Relaxed crystal structures

Tl3AsSe3 (P213), relaxed in r2SCAN+rVV10:
{"group": "P2_13", "cell": {"a": 9.341}, "sites": [["As", "4a", 0.2985, 0.2985, 0.2985], ["Tl", "4a", 0.5923, 0.5923, 0.5923], ["Tl", "4a", 0.804, 0.804, 0.804], ["Tl", "4a", 0.0503, 0.0503, 0.0503], ["Se", "12b", 0.066, 0.2389, 0.3944]]}

Cs3In13As10 (R3m), relaxed in r2SCAN+rVV10:
{"group": "R3m", "cell": {"a": 16.414, "c": 9.932}, "sites": [["In", "3a", 0, 0, 0], ["In", "9b", -0.0904, 0.0904, 0.6231], ["In", "9b", -0.1475, 0.1475, 0.8527], ["In", "18c", 0.2023, 0.2368, 0.2332], ["As", "3a", 0, 0, 0.7063], ["As", "9b", -0.0927, 0.0927, 0.0806], ["As", "18c", -0.0005, 0.7461, 0.4899], ["Cs", "9b", 0.1225, -0.1225, 0.8618]]}

K3In13As10 (R3m), relaxed in r2SCAN+rVV10:
{"group": "R3m", "cell": {"a": 16.25, "c": 9.937}, "sites": [["In", "3a", 0, 0, 0], ["In", "9b", -0.0905, 0.0905, 0.6298], ["In", "9b", -0.1478, 0.1478, 0.8577], ["In", "18c", 0.2033, 0.2372, 0.2343], ["As", "3a", 0, 0, 0.7154], ["As", "9b", -0.0938, 0.0938, 0.082], ["As", "18c", -0.0006, 0.7472, 0.4916], ["K", "9b", 0.1226, -0.1226, 0.8648]]}

As2Se3 (Ia-3), relaxed in r2SCAN+rVV10:
{"group": "Ia-3", "cell": {"a": 10.287}, "sites": [["As", "16c", 0.1076, 0.1076, 0.1076], ["Se", "24d", 0.2616, 0, 0.25]]}

As2Se3 (R-3), relaxed in r2SCAN+rVV10:
{"group": "R-3", "cell": {"a": 14.358, "c": 9.214}, "sites": [["As", "6c", 0, 0, 0.1997], ["As", "18f", 0.0398, 0.2818, 0.2232], ["Se", "18f", -0.058, 0.1058, 0.3344], ["Se", "18f", -0.4255, -0.0765, 0.6949]]}

Rb2In6As4Se (Fmm2), relaxed in r2SCAN+rVV10:
{"group": "Fmm2", "cell": {"a": 16.518, "b": 16.393, "c": 11.604}, "sites": [["Se", "8d", 0.1629, 0, 0.867], ["As", "8c", 0, 0.1469, 0.1768], ["Rb", "8d", 0.1618, 0, 0.1899], ["Rb", "8c", 0, 0.1629, 0.8659], ["In", "8d", 0.0863, 0, 0.6608], ["In", "8c", 0, 0.0875, 0.3893], ["In", "16e", 0.2251, 0.144, 0.9478], ["In", "16e", 0.133, 0.226, 0.1222], ["As", "16e", 0.3755, 0.1258, 0.0276], ["As", "8b", 0.25, 0.25, 0.2767]]}

Ba4As2Se (I-42d), relaxed in r2SCAN+rVV10:
{"group": "I-42d", "cell": {"a": 9.919, "c": 9.872}, "sites": [["Se", "4a", 0, 0, 0], ["As", "8d", 0.3716, 0.25, 0.125], ["Ba", "16e", 0.0706, 0.3199, 0.9397]]}
